Relaxed surfaces of Zr3RhIr2In3 (P-62m)

Miller indices refer to the conventional cell with roughly a = 7.6 Å, c = 3.4 Å. A slab's termination, or an adsorbate's site, needn't be the most stable one. Unless it was free, the lattice is the bulk crystal's, which may come from another functional.

A (11-21) slab (15 In, 10 Ir, 5 Rh and 15 Zr atoms), relaxed in r2SCAN with the first 13 atoms held:
45
Lattice="8.3712 0 0 -2.2326 8.0679 0 0 0 26.2731" pbc="T T F"
In 4.225 5.553 11.135
Rh 2.604 3.422 11.258
Ir 6.79 1.589 12.51
Ir -0.28 6.967 12.51
Zr 6.697 4.458 12.774
Zr 2.511 7.643 12.774
Zr 1.209 1.589 13.236
In 4.225 2.533 13.198
In 1.314 4.748 13.198
In 5.527 7.265 13.64
Rh 3.906 5.134 13.763
Ir 3.255 0.611 15.015
Ir -0.28 3.3 15.015
In 2.744 3.606 7.622
Ir 5.435 3.238 7.772
Ir 1.671 6.102 7.772
Zr 4.076 0.791 7.923
In 7.191 1.083 7.887
Zr -0.324 4.14 7.923
In -0.874 7.22 7.887
Zr 4.514 5.932 8.37
Rh 1.298 1.706 8.768
Ir 6.745 5.243 9.975
Ir 3.254 7.899 9.975
Zr 5.351 2.736 10.239
Zr 1.21 5.887 10.239
Zr 6.058 7.962 10.631
In 2.907 0.817 10.707
In 0.013 3.019 10.707
Zr 6.038 1.315 15.305
Zr -0.343 6.17 15.305
In 5.578 4.28 15.704
In 2.638 6.518 15.704
Zr 2.543 3.342 15.776
In 0.666 0.875 16.008
Rh 5.19 6.822 16.369
Ir 4.546 2.453 17.484
Ir 1.151 5.035 17.484
Zr 3.15 0.098 17.686
Zr -0.745 3.062 17.686
Zr 3.88 5.1 18.15
In 6.166 0.284 18.412
In -1.37 6.018 18.412
Rh 0.48 0.631 18.541
In 2.077 2.73 18.908

A (11-21) slab (30 In, 20 Ir, 10 Rh and 30 Zr atoms, net moment 0.2 μB), relaxed in r2SCAN with the first 32 atoms held:
90
Lattice="8.3712 0 0 -3.9059 16.1359 0 0 0 27.5257" pbc="T T F"
Zr 3.441 2.136 11.521
Zr -0.744 5.321 11.521
Zr 5.674 10.204 11.521
Zr 1.489 13.389 11.521
In 2.245 5.031 11.945
In 5.156 7.246 11.945
In 4.477 13.099 11.945
In -0.983 15.314 11.945
Zr 8.278 0.123 11.983
Zr 2.139 8.191 11.983
In 6.458 2.515 12.387
In 0.319 10.582 12.387
Rh 4.837 4.646 12.51
Rh -1.302 12.713 12.51
Ir 1.953 1.101 13.763
Ir 0.651 6.479 13.763
Ir 4.186 9.169 13.763
Ir 2.884 14.547 13.763
Zr 4.743 0.425 14.026
Zr 0.558 3.61 14.026
Zr -1.395 8.493 14.026
Zr 2.791 11.678 14.026
In 3.547 3.32 14.451
In 6.458 5.535 14.451
Zr 3.441 6.479 14.488
In -2.592 11.388 14.451
In 0.319 13.603 14.451
Zr -2.697 14.547 14.488
In 7.76 0.803 14.892
In 1.621 8.871 14.892
Rh 6.139 2.934 15.015
Rh 0 11.002 15.015
Rh 7.531 1.1 7.578
Ir 3.884 1.98 9.041
In 4.963 4.455 8.973
Ir -0.724 4.873 9.027
Ir -2.222 10.027 9.047
In -1.138 12.531 8.962
In 1.369 0.813 9.055
Ir 1.555 12.862 9.058
In 3.311 15.027 9.052
Zr 1.859 3.879 9.182
In 1.069 6.977 9.171
Zr 6.338 7.277 9.185
In 3.604 8.903 9.167
Zr 4.151 11.965 9.186
Zr 0.23 15.371 9.183
Zr 6.776 2.095 9.527
Zr 0.633 10.184 9.625
Rh 3.526 6.371 10.039
Rh -2.61 14.43 10.039
Ir 2.847 10.883 11.243
Ir 5.488 0.124 11.274
Ir 0.642 2.815 11.284
Ir -0.642 8.233 11.251
Ir 1.974 4.743 16.311
Ir 5.519 7.425 16.332
Ir 4.204 12.804 16.313
Ir -0.62 15.51 16.298
Zr 1.945 1.892 16.596
Zr -0.041 6.72 16.569
Zr 4.117 9.878 16.56
Zr 2.163 14.794 16.578
In -0.581 3.735 16.882
In -1.237 9.636 16.872
In 4.932 1.519 16.974
Zr 4.773 4.686 17
In 1.689 11.829 16.956
Zr -1.341 12.79 17.042
In -3.214 15.237 17.287
Rh 1.307 9.266 17.505
In 2.946 7.145 17.649
Rh 7.477 1.234 17.718
Ir 6.869 5.553 18.732
Ir 5.635 10.985 18.733
Ir 3.438 2.973 18.766
Ir 0.681 13.635 18.754
Zr 1.279 4.719 18.908
Zr 5.759 8.102 18.914
Zr -0.689 15.991 18.946
Zr 3.729 12.998 18.965
Zr 6.188 2.971 19.413
Zr -0.021 10.954 19.371
In 0.383 7.722 19.62
In 3.061 9.934 19.561
In 2.305 15.78 19.687
In 0.931 1.859 19.778
Rh -3.42 15.346 19.838
In 4.267 5.434 19.928
In -1.78 13.309 20.169

A (10-11) slab (12 In, 8 Ir, 4 Rh and 12 Zr atoms), relaxed in r2SCAN with the first 14 atoms held:
36
Lattice="7.6927 0 0 3.8463 7.4352 0 0 0 26.521" pbc="T T F"
In 1.056 0.56 11.27
Ir 3.846 0.209 11.444
Zr 3.037 2.932 11.937
Rh 7.693 2.932 11.937
Ir 3.846 5.654 12.43
In 8.749 5.304 12.604
Zr 6.174 0.575 13.105
In 5.581 3.665 13.416
Zr 6.174 6.754 13.727
In 1.056 2.026 14.228
Ir 3.846 1.675 14.402
Zr 3.037 4.398 14.895
Rh 7.693 4.398 14.895
Ir 3.846 7.12 15.388
In 5.565 0.522 7.586
Zr 6.139 3.75 8.003
In 4.791 6.493 8.165
Ir 7.508 6.103 8.634
Rh 7.704 1.433 8.932
Zr 2.969 1.275 9.063
In 8.943 3.8 9.136
Ir 3.978 4.081 9.536
Zr 10.065 6.37 10.152
In 5.623 2.088 10.485
Zr 6.225 5.237 10.783
In 8.717 6.783 15.535
Zr 6.172 2.113 16.027
In 5.631 5.275 16.386
Zr 2.343 0.919 16.745
Ir 3.999 3.272 17.316
In 8.947 3.619 17.54
Zr 10.703 6.129 17.726
Rh 7.729 5.977 17.86
Ir 7.453 1.388 18.107
In 4.761 0.858 18.717
Zr 6.178 3.615 18.805

A (30-32) slab (24 In, 16 Ir, 8 Rh and 24 Zr atoms), relaxed in r2SCAN with the first 32 atoms held:
72
Lattice="7.6927 0 0 0 16.6019 0 0 0 24.7618" pbc="T T F"
Ir 3.846 1.172 10.394
Rh 0 3.939 10.394
Zr 3.037 3.939 10.394
Ir 3.846 6.706 10.394
In 1.734 12.24 10.394
In 1.056 6.392 10.627
Zr 2.328 9.144 10.638
Zr 6.174 8.019 11.474
In 4.902 10.772 11.485
In 5.581 4.924 11.718
Ir 0 10.458 11.718
Rh 3.846 13.225 11.718
Zr 6.883 13.225 11.718
Ir 0 15.992 11.718
Zr 6.174 1.828 11.963
In 4.902 15.677 11.952
Zr 2.328 0.703 12.799
In 1.056 3.456 12.81
Ir 3.846 3.141 13.043
Rh 0 5.908 13.043
Zr 3.037 5.908 13.043
Ir 3.846 8.675 13.043
In 1.734 14.209 13.043
In 1.056 8.361 13.277
Zr 2.328 11.114 13.287
Zr 6.174 9.989 14.124
In 4.902 12.741 14.134
Ir 0 1.359 14.368
In 5.581 6.893 14.368
Ir 0 12.427 14.368
Rh 3.846 15.194 14.368
Zr 6.883 15.194 14.368
In 0.954 15.889 7.22
In 1.882 10.098 7.667
Zr 2.267 13.22 7.697
Rh 0.191 1.701 7.781
In 0.893 4.308 7.796
Zr 2.936 1.69 7.936
Ir 3.666 4.49 7.99
Ir 3.631 15.688 8.012
Zr 2.397 6.925 8.179
In 4.857 8.83 8.483
Zr 5.967 6.008 8.836
In 5.686 2.871 8.877
In 5.125 13.575 8.91
Ir 0.009 8.407 9.08
Rh 3.869 11.269 9.097
Ir 0.133 13.994 9.14
Zr 6.934 11.029 9.154
Zr 6.246 16.351 9.261
In 1.024 1.494 10.245
Zr 2.366 15.296 10.178
In 4.87 1.038 14.517
Zr 6.212 3.837 14.584
Zr 2.4 2.782 15.501
Ir 3.979 5.139 15.621
Zr 3.088 8.104 15.607
Rh 0.022 7.865 15.665
Ir 3.855 10.726 15.682
In 1.279 5.558 15.852
Zr 2.12 13.126 15.926
In 1.839 16.262 15.885
In 1.01 10.303 16.279
Zr 6.244 12.208 16.583
Ir 7.477 3.445 16.749
Zr 6.782 0.841 16.826
Ir 7.512 14.644 16.772
Rh 4.037 0.83 16.981
In 4.739 14.825 16.966
Zr 6.113 5.913 17.065
In 5.728 9.035 17.095
In 4.8 3.244 17.541

A (20-21) slab (15 In, 10 Ir, 5 Rh and 15 Zr atoms), relaxed in r2SCAN with the first 15 atoms held:
45
Lattice="7.6927 0 0 3.8463 9.3797 0 0 0 26.0453" pbc="T T F"
Zr 3.037 4.648 11.017
Rh 7.693 4.648 11.017
In 1.056 2.187 11.132
Ir 3.846 1.909 11.408
Zr 6.174 8.84 11.511
In 5.581 5.81 12.19
Zr 6.174 2.78 12.869
Ir 7.693 0.331 12.971
In 4.902 0.053 13.247
Zr 3.037 6.972 13.362
Rh 7.693 6.972 13.362
In 8.749 4.511 13.477
Ir 3.846 4.233 13.753
Zr 2.328 1.784 13.856
In 5.581 8.134 14.535
In 5.718 0.831 7.535
In 4.93 9.003 8.314
In 8.647 4.503 8.375
Zr 10.058 7.184 8.434
Ir 3.7 4.828 8.546
Rh 7.782 2.024 8.688
Zr 3.08 2.068 8.839
Ir 7.693 8.808 9.081
Zr 6.058 6.416 9.206
In 5.698 3.379 9.718
Zr 6.243 0.376 10.537
Ir 3.864 7.379 10.606
In 8.705 7.081 10.965
Zr 6.179 5.137 15.319
Ir 7.686 2.717 15.374
In 4.882 2.394 15.573
Zr 6.904 0.028 15.703
In 8.739 6.957 15.744
Rh 7.601 9.366 15.734
Ir 3.847 6.623 16.139
Zr 2.446 4.215 16.275
In 1.819 1.262 17.131
Zr 6.031 7.592 17.536
Ir 7.648 5.249 17.567
Zr 6.898 2.636 17.88
Rh 3.931 2.686 18.003
Ir 11.331 9.148 18.165
In 4.755 0.134 18.305
Zr 10.042 6.771 18.304
In 4.924 5.045 18.493
